Relaxed structures: P213 CoSi(100) on I23 Bi12SiO20(100)

5 cells of CoSi(100) on 1 of Bi12SiO20(100), with [02-1] along [001]; the film is strained by +2.9% and +2.9% in the plane and −1.7% along its normal. The learned potential PET-MAD placed the film on the substrate, for up to three pairs of terminations. DFT then relaxed up to 6 Å on each side of the interface, with the rest of the substrate held and the rest of the film rigid, and the same atoms of each slab alone.

The interface (48 Bi, 60 Co, 80 O and 64 Si atoms), relaxed in r2SCAN+rVV10:
252
Lattice="10.0701 0 0 0 10.0701 0 0 0 46.08" pbc="T T F"
O 3.43 5.036 6.899
O 6.629 5.035 6.891
Bi 5.091 3.385 7.339
Bi 4.966 6.693 7.339
Bi 3.247 0.26 7.396
Bi 6.817 9.823 7.391
O 2.206 2.104 7.716
O 7.863 7.978 7.702
O 9.871 3.733 7.84
O 0.202 6.356 7.823
O 4.95 1.27 8.062
O 5.116 8.808 8.053
Bi 8.121 4.931 8.401
Bi 1.935 5.154 8.407
O 6.984 3.032 8.536
O 3.082 7.051 8.534
Bi 0.284 1.905 8.648
Bi 9.781 8.179 8.641
O 7.598 0.174 9.261
O 2.467 9.903 9.264
O 4.301 3.952 9.37
O 5.77 6.122 9.366
Bi 6.812 1.932 10.367
O 1.314 2.554 10.415
Si 5.035 5.039 10.383
O 8.752 7.517 10.406
Bi 3.257 8.147 10.368
Bi 3.248 1.754 10.671
O 8.755 2.581 10.666
O 1.312 7.495 10.662
Bi 6.82 8.319 10.672
O 6.081 4.226 11.335
O 3.986 5.856 11.327
O 2.44 0.165 11.896
O 7.633 9.905 11.897
Bi 9.924 1.759 12.342
Bi 1.828 4.889 12.272
Bi 8.242 5.181 12.272
Bi 0.146 8.312 12.342
O 3.048 3.048 12.501
O 7.022 7.022 12.501
O 5.168 1.341 12.99
O 4.902 8.729 12.99
O 0.133 3.695 13.073
O 9.937 6.376 13.073
O 8.083 1.987 13.562
O 1.987 8.083 13.562
Bi 4.889 3.276 13.721
Bi 5.181 6.794 13.721
Bi 6.863 0.146 13.79
Bi 3.207 9.924 13.79
O 7.511 4.902 14.208
O 2.559 5.168 14.208
O 0.953 0.953 14.596
O 9.117 9.117 14.596
O 3.695 2.476 15.416
Bi 8.312 3.207 15.403
Bi 1.759 6.863 15.403
O 6.376 7.594 15.416
Si 0 0 15.549
O 6.376 2.476 15.682
Bi 1.759 3.207 15.695
Bi 8.311 6.863 15.695
O 3.695 7.594 15.682
O 9.117 0.953 16.502
O 0.953 9.117 16.502
O 2.559 4.902 16.889
O 7.511 5.168 16.889
Bi 3.207 0.146 17.308
Bi 6.863 9.924 17.308
Bi 5.181 3.276 17.377
Bi 4.889 6.794 17.377
O 1.987 1.987 17.536
O 8.083 8.083 17.536
O 9.937 3.695 18.025
O 0.133 6.376 18.025
O 4.902 1.341 18.108
O 5.168 8.729 18.108
O 7.022 3.048 18.597
O 3.048 7.022 18.597
Bi 0.146 1.759 18.756
Bi 8.242 4.889 18.825
Bi 1.828 5.181 18.825
Bi 9.924 8.311 18.756
O 7.594 0.133 19.243
O 2.476 9.937 19.243
O 4.082 4.082 19.631
O 5.988 5.988 19.631
Bi 6.794 1.828 20.438
Bi 3.276 8.242 20.438
O 1.341 2.559 20.451
O 8.729 7.511 20.451
Si 5.035 5.035 20.584
Bi 3.276 1.828 20.73
O 8.729 2.559 20.717
O 1.341 7.511 20.717
Bi 6.794 8.242 20.73
O 6.011 4.08 21.517
O 4.072 5.972 21.53
O 2.603 0.118 21.951
O 7.558 9.885 21.971
Bi 9.873 1.717 22.337
Bi 1.81 4.83 22.308
Bi 8.169 5.172 22.33
Bi 0.165 8.261 22.402
O 3.081 3.027 22.603
O 7.048 7.035 22.607
O 0.087 3.662 23.044
O 10.009 6.327 23.156
O 5.185 1.295 23.284
O 5.016 8.745 23.27
O 8 1.956 23.533
O 2.198 7.98 23.559
Bi 3.34 9.971 23.902
Bi 6.89 0.075 23.953
Bi 4.84 3.261 23.951
Bi 5.297 6.777 23.984
O 7.303 4.782 24.193
O 2.367 5.072 24.346
O 0.995 1.314 24.36
O 9.817 8.953 24.622
Si 0.28 0.204 25.337
Bi 1.618 6.881 25.276
Bi 8.274 3.183 25.376
O 3.559 2.429 25.542
Bi 1.607 3.185 25.635
O 6.339 7.668 25.664
O 6.284 2.433 25.886
O 3.698 6.837 25.956
O 9.139 0.959 26.091
Bi 8.226 6.588 26.067
O 1.609 9.939 26.284
Si 5.939 2.762 27.529
Co 3.519 2.471 27.639
Si 3.915 6.829 27.615
Co 5.685 8.475 27.696
Si 1.963 0.634 27.757
Co 7.628 4.579 27.848
Co 9.47 0.559 27.949
Si 9.957 4.744 27.925
Co 1.366 6.491 27.892
Si 7.969 8.866 27.916
Si 4.479 0.357 28.324
Si 2.5 4.444 28.428
Si 6.371 6.42 28.488
Si 8.378 2.462 28.584
Co 0.896 2.638 28.605
Co 4.918 4.658 28.57
Si 0.411 8.469 28.55
Co 6.833 0.683 28.671
Co 8.89 6.789 28.699
Co 2.939 8.675 28.68
Co 1.037 0.231 29.824
Si 2.728 2.091 29.838
Co 5.041 2.23 29.771
Co 3.071 6.259 29.804
Si 6.698 4.063 29.887
Co 9.093 4.241 29.937
Si 4.739 8.107 29.851
Co 7.051 8.263 29.904
Si 8.675 0.064 29.973
Si 0.65 6.085 29.958
Co 3.582 0.112 30.74
Si 6.009 0.308 30.71
Si 0.045 2.297 30.689
Co 1.596 4.103 30.736
Si 4.048 4.323 30.655
Co 5.587 6.107 30.746
Si 8.048 6.33 30.731
Si 2.05 8.352 30.704
Co 7.572 2.085 30.771
Co 9.628 8.141 30.785
Co 9.49 0.511 32.014
Si 1.783 0.68 32.043
Co 3.45 2.52 31.981
Si 5.777 2.691 32.039
Co 7.45 4.514 32.007
Co 1.436 6.54 32.01
Si 3.787 6.717 32.036
Co 5.44 8.548 32.001
Si 9.844 4.691 32.069
Si 7.805 8.729 32.065
Si 4.417 0.412 32.853
Co 6.899 0.635 32.902
Si 8.445 2.426 32.853
Co 0.857 2.649 32.902
Si 2.403 4.44 32.853
Co 4.885 4.663 32.902
Si 6.431 6.454 32.853
Co 8.913 6.677 32.902
Si 0.389 8.468 32.853
Co 2.871 8.691 32.902
Co 0.989 0.202 34.14
Co 5.017 2.216 34.14
Co 9.046 4.23 34.14
Co 3.003 6.244 34.14
Co 7.031 8.258 34.14
Si 8.7 0.041 34.195
Si 2.658 2.055 34.195
Si 6.686 4.069 34.195
Si 0.644 6.083 34.195
Si 4.672 8.097 34.195
Co 3.575 0.079 35.038
Si 6.046 0.303 34.992
Co 7.603 2.093 35.038
Si 0.004 2.317 34.992
Co 1.561 4.107 35.038
Si 4.032 4.331 34.992
Co 5.589 6.121 35.038
Si 8.06 6.345 34.992
Co 9.617 8.135 35.038
Si 2.018 8.359 34.992
Co 9.467 0.512 36.264
Si 1.775 0.684 36.343
Co 3.425 2.526 36.264
Si 5.803 2.698 36.343
Co 7.453 4.54 36.264
Si 9.831 4.712 36.343
Co 1.411 6.554 36.264
Si 3.789 6.726 36.343
Co 5.439 8.568 36.264
Si 7.817 8.74 36.343
Si 4.416 0.42 37.131
Co 6.872 0.621 37.129
Si 8.444 2.434 37.131
Co 0.83 2.635 37.129
Si 2.402 4.448 37.131
Co 4.858 4.649 37.129
Si 6.43 6.462 37.131
Co 8.886 6.663 37.129
Si 0.388 8.476 37.131
Co 2.844 8.677 37.129
Co 0.976 0.254 38.396
Co 5.004 2.268 38.396
Co 9.032 4.282 38.396
Co 2.99 6.296 38.396
Co 7.018 8.31 38.396
Si 8.688 0.038 38.617
Si 2.646 2.052 38.617
Si 6.674 4.066 38.617
Si 0.632 6.08 38.617
Si 4.66 8.094 38.617
Co 3.606 0.015 39.157
Si 5.945 0.289 39.221
Co 7.634 2.029 39.157
Si 9.973 2.303 39.221
Co 1.592 4.043 39.157
Si 3.931 4.317 39.221
Co 5.62 6.057 39.157
Si 7.959 6.331 39.221
Co 9.648 8.071 39.157
Si 1.917 8.345 39.221

The strained slab of P213 CoSi(100) alone (60 Co and 60 Si atoms), relaxed in r2SCAN+rVV10:
120
Lattice="10.0701 0 0 0 10.0701 0 0 0 25.6" pbc="T T F"
Si 1.904 0.731 7.12
Si 5.932 2.745 7.12
Si 9.96 4.759 7.12
Si 3.918 6.773 7.12
Si 7.946 8.787 7.12
Co 9.569 0.435 7.161
Co 3.527 2.449 7.161
Co 7.555 4.463 7.161
Co 1.513 6.477 7.161
Co 5.541 8.491 7.161
Si 4.478 0.396 7.695
Si 8.506 2.41 7.695
Si 2.464 4.424 7.695
Si 6.492 6.438 7.695
Si 0.45 8.452 7.695
Co 6.911 0.657 7.893
Co 0.869 2.671 7.893
Co 4.897 4.685 7.893
Co 8.925 6.699 7.893
Co 2.883 8.713 7.893
Si 8.74 0.018 9.196
Co 1.064 0.195 9.172
Si 2.698 2.032 9.196
Co 5.092 2.209 9.172
Si 6.726 4.046 9.196
Co 9.12 4.223 9.172
Si 0.683 6.06 9.196
Co 3.078 6.237 9.172
Si 4.712 8.074 9.196
Co 7.106 8.251 9.172
Co 3.619 0.048 10.023
Si 6.08 0.268 9.97
Co 7.647 2.062 10.023
Si 0.038 2.281 9.97
Co 1.605 4.076 10.023
Si 4.066 4.295 9.97
Co 5.633 6.09 10.023
Si 8.094 6.309 9.97
Co 9.661 8.104 10.023
Si 2.052 8.323 9.97
Co 9.51 0.473 11.286
Si 1.811 0.65 11.335
Co 3.468 2.487 11.286
Si 5.839 2.664 11.335
Co 7.496 4.501 11.286
Si 9.867 4.678 11.335
Co 1.454 6.515 11.286
Si 3.825 6.692 11.335
Co 5.482 8.529 11.286
Si 7.853 8.706 11.335
Si 4.449 0.388 12.13
Si 8.477 2.402 12.13
Si 2.435 4.416 12.13
Si 6.463 6.43 12.13
Si 0.421 8.444 12.13
Co 6.931 0.611 12.179
Co 0.889 2.625 12.179
Co 4.917 4.639 12.179
Co 8.945 6.653 12.179
Co 2.903 8.667 12.179
Co 1.022 0.178 13.417
Co 5.05 2.192 13.417
Co 9.078 4.206 13.417
Co 3.036 6.22 13.417
Co 7.064 8.234 13.417
Si 8.732 0.017 13.472
Si 2.69 2.031 13.472
Si 6.718 4.045 13.472
Si 0.676 6.059 13.472
Si 4.704 8.073 13.472
Co 3.607 0.055 14.315
Si 6.078 0.279 14.269
Co 7.635 2.069 14.315
Si 0.036 2.293 14.269
Co 1.593 4.083 14.315
Si 4.064 4.307 14.269
Co 5.621 6.097 14.315
Si 8.092 6.321 14.269
Co 9.649 8.111 14.315
Si 2.05 8.335 14.269
Co 9.5 0.488 15.541
Co 3.458 2.502 15.541
Co 7.486 4.516 15.541
Co 1.444 6.53 15.541
Co 5.472 8.544 15.541
Si 1.808 0.66 15.62
Si 5.836 2.674 15.62
Si 9.864 4.688 15.62
Si 3.822 6.702 15.62
Si 7.85 8.716 15.62
Si 4.448 0.396 16.408
Co 6.904 0.597 16.406
Si 8.476 2.41 16.408
Co 0.862 2.611 16.406
Si 2.434 4.424 16.408
Co 4.89 4.625 16.406
Si 6.462 6.438 16.408
Co 8.918 6.639 16.406
Si 0.42 8.452 16.408
Co 2.876 8.653 16.406
Co 1.008 0.23 17.673
Co 5.036 2.244 17.673
Co 9.064 4.258 17.673
Co 3.022 6.272 17.673
Co 7.05 8.286 17.673
Si 8.721 0.014 17.893
Si 2.679 2.028 17.893
Si 6.707 4.042 17.893
Si 0.665 6.056 17.893
Si 4.693 8.07 17.893
Co 7.666 2.005 18.434
Co 1.624 4.019 18.434
Co 5.652 6.033 18.434
Co 9.68 8.047 18.434
Co 3.638 10.061 18.434
Si 5.978 0.265 18.498
Si 10.006 2.279 18.498
Si 3.963 4.293 18.498
Si 7.992 6.307 18.498
Si 1.95 8.321 18.498

The interface (48 Bi, 60 Co, 80 O and 64 Si atoms), relaxed in r2SCAN+rVV10:
252
Lattice="10.0701 0 0 0 10.0701 0 0 0 46.08" pbc="T T F"
O 1.05 0.925 6.648
O 9.021 9.145 6.653
O 3.871 2.192 7.424
Bi 1.942 2.804 7.351
Bi 8.13 7.266 7.355
O 6.205 7.884 7.427
Si 0.003 10.068 7.468
Bi 8.55 3.182 7.741
Bi 1.527 6.895 7.743
O 6.724 2.287 7.916
O 3.35 7.792 7.916
O 9.204 1.03 8.438
O 0.873 9.037 8.443
O 2.469 4.995 8.559
O 7.609 5.076 8.561
Bi 5.146 3.193 9.005
Bi 4.928 6.878 9.003
Bi 3.289 0.095 9.068
Bi 6.779 9.98 9.066
O 1.922 2.064 9.357
O 8.147 8.005 9.362
O 9.557 3.497 9.673
O 0.516 6.58 9.676
O 4.959 1.317 9.943
O 5.113 8.755 9.942
Bi 0.151 1.693 10.61
O 6.861 3.217 10.593
Bi 8.045 4.952 10.633
Bi 2.028 5.126 10.63
O 3.216 6.858 10.586
Bi 9.917 8.382 10.609
O 7.594 0.161 11.026
O 2.476 9.911 11.027
O 4.025 4.117 11.465
O 6.045 5.954 11.468
Bi 6.794 1.828 12.259
O 1.341 2.559 12.272
O 8.729 7.511 12.272
Bi 3.276 8.242 12.259
Si 5.035 5.035 12.405
O 8.729 2.559 12.538
O 1.341 7.511 12.538
Bi 3.276 1.828 12.551
Bi 6.794 8.242 12.551
O 5.988 4.082 13.357
O 4.082 5.988 13.357
O 2.476 0.133 13.745
O 7.594 9.937 13.745
Bi 9.924 1.759 14.232
Bi 1.828 4.889 14.163
Bi 8.242 5.181 14.163
Bi 0.146 8.312 14.232
O 3.048 3.048 14.392
O 7.022 7.022 14.392
O 5.168 1.341 14.881
O 4.902 8.729 14.881
O 0.133 3.695 14.964
O 9.937 6.376 14.964
O 8.083 1.987 15.453
O 1.987 8.083 15.453
Bi 4.889 3.276 15.612
Bi 5.181 6.794 15.612
Bi 6.863 0.146 15.681
Bi 3.207 9.924 15.681
O 7.511 4.902 16.099
O 2.559 5.168 16.099
O 0.953 0.953 16.487
O 9.117 9.117 16.487
O 3.695 2.476 17.307
Bi 8.312 3.207 17.294
Bi 1.759 6.863 17.294
O 6.376 7.594 17.307
Si 0 0 17.44
O 6.376 2.476 17.573
Bi 1.759 3.207 17.586
Bi 8.311 6.863 17.586
O 3.695 7.594 17.573
O 9.117 0.953 18.393
O 0.953 9.117 18.393
O 2.559 4.902 18.78
O 7.511 5.168 18.78
Bi 3.207 0.146 19.198
Bi 6.863 9.924 19.198
Bi 5.181 3.276 19.267
Bi 4.889 6.794 19.268
O 1.987 1.987 19.427
O 8.083 8.083 19.427
O 9.937 3.695 19.916
O 0.133 6.376 19.916
O 4.902 1.341 19.999
O 5.168 8.729 19.999
O 7.022 3.048 20.488
O 3.048 7.022 20.488
Bi 0.146 1.759 20.647
Bi 9.924 8.311 20.647
Bi 8.242 4.889 20.716
Bi 1.828 5.181 20.716
O 7.646 0.153 21.105
O 2.429 9.918 21.111
O 4.066 4.066 21.398
O 5.987 5.973 21.416
Si 4.977 5.075 22.326
Bi 3.413 8.252 22.278
Bi 6.854 1.802 22.351
O 1.24 2.611 22.386
O 8.745 2.689 22.494
O 8.827 7.586 22.496
Bi 3.249 1.938 22.662
Bi 6.943 8.45 22.768
O 1.5 7.621 22.888
O 3.964 6.052 23.152
O 5.906 4.141 23.334
O 7.856 0.053 23.745
O 2.154 0.463 23.955
Bi 9.977 2.168 24.141
O 3.126 3.378 24.344
Bi 0.301 8.573 24.377
O 4.915 1.39 24.481
Bi 2.088 5.222 24.587
Bi 8.373 5.553 24.568
O 0.188 4.134 24.696
O 7.034 7.39 24.692
O 4.314 8.696 24.74
O 7.489 2.501 25.209
O 9.968 6.706 25.195
Bi 5.393 3.289 25.282
Bi 3.398 0.262 25.663
Bi 5.152 7.03 25.779
Bi 7.5 0.437 26.015
O 1.775 8.474 26.195
O 7.596 5.367 26.632
O 2.649 5.03 26.727
Si 1.213 8.446 27.771
Si 3.416 4.13 27.945
Co 3.611 1.808 28.008
Si 9.406 2.258 28.025
Co 7.662 3.798 27.95
Co 1.576 5.959 28.043
Si 7.354 6.387 27.968
Co 9.515 10.014 28.027
Si 5.404 0.234 28.088
Co 5.601 7.951 28.08
Si 1.589 0.787 28.656
Si 5.649 2.818 28.669
Si 9.73 4.843 28.695
Si 7.672 8.84 28.713
Si 3.664 6.897 28.786
Co 9.441 7.306 28.813
Co 7.411 1.295 28.91
Co 1.4 3.223 28.877
Co 5.366 5.259 28.874
Co 3.4 9.338 28.905
Co 7.857 5.463 30.03
Co 1.788 7.54 30.026
Si 4.008 1.062 30.141
Co 9.863 1.417 30.116
Si 8.043 3.113 30.11
Co 3.83 3.424 30.106
Si 2.025 5.114 30.081
Si 10.033 9.131 30.095
Si 6.015 7.079 30.163
Co 5.861 9.465 30.151
Si 7.784 0.415 30.947
Si 1.732 2.434 30.935
Si 5.761 4.441 30.925
Si 9.804 6.479 30.888
Si 3.739 8.473 30.944
Co 5.976 1.978 30.982
Co 10.026 4.01 30.952
Co 3.962 6.014 31.002
Co 8.004 8.015 30.983
Co 1.938 10.035 30.977
Co 3.546 1.834 32.229
Co 7.585 3.854 32.216
Co 1.528 5.867 32.204
Co 5.565 7.867 32.244
Co 9.597 9.884 32.228
Si 5.385 0.172 32.29
Si 9.416 2.19 32.275
Si 3.365 4.197 32.275
Si 7.407 6.204 32.264
Si 1.354 8.22 32.26
Si 1.619 0.802 33.076
Co 7.439 1.269 33.125
Si 5.647 2.816 33.076
Co 1.397 3.283 33.125
Si 9.675 4.83 33.076
Co 5.425 5.297 33.125
Si 3.634 6.844 33.076
Co 9.453 7.311 33.125
Si 7.661 8.858 33.076
Co 3.411 9.325 33.125
Si 4.004 1.056 34.418
Co 9.885 1.402 34.363
Si 8.032 3.07 34.418
Co 3.843 3.416 34.363
Si 1.99 5.084 34.418
Co 7.871 5.43 34.363
Si 6.018 7.098 34.418
Co 1.829 7.444 34.363
Si 10.046 9.112 34.418
Co 5.857 9.458 34.363
Si 7.771 0.416 35.215
Si 1.729 2.43 35.215
Si 5.757 4.444 35.215
Si 9.785 6.458 35.215
Si 3.743 8.473 35.215
Co 5.981 1.974 35.261
Co 10.009 3.988 35.261
Co 3.967 6.002 35.261
Co 7.995 8.016 35.261
Co 1.953 10.03 35.261
Co 3.534 1.824 36.487
Co 7.562 3.838 36.487
Co 1.52 5.852 36.487
Co 5.548 7.866 36.487
Co 9.576 9.88 36.487
Si 5.376 0.174 36.567
Si 9.404 2.188 36.567
Si 3.362 4.202 36.567
Si 7.39 6.216 36.567
Si 1.348 8.23 36.567
Si 1.612 0.801 37.354
Co 7.453 1.242 37.352
Si 5.64 2.815 37.354
Co 1.411 3.256 37.352
Si 9.668 4.829 37.354
Co 5.439 5.271 37.352
Si 3.626 6.843 37.354
Co 9.467 7.285 37.352
Si 7.654 8.857 37.354
Co 3.425 9.299 37.352
Co 9.833 1.389 38.62
Co 3.791 3.403 38.62
Co 7.819 5.417 38.62
Co 1.777 7.431 38.62
Co 5.805 9.445 38.62
Si 4.008 1.045 38.84
Si 8.036 3.059 38.84
Si 1.993 5.073 38.84
Si 6.021 7.087 38.84
Si 10.05 9.101 38.84
Si 7.784 0.316 39.444
Co 6.045 2.005 39.38
Si 1.742 2.33 39.444
Co 0.002 4.019 39.38
Si 5.77 4.344 39.444
Co 4.03 6.032 39.38
Si 9.799 6.358 39.444
Co 8.059 8.046 39.38
Si 3.756 8.372 39.444
Co 2.017 10.061 39.38
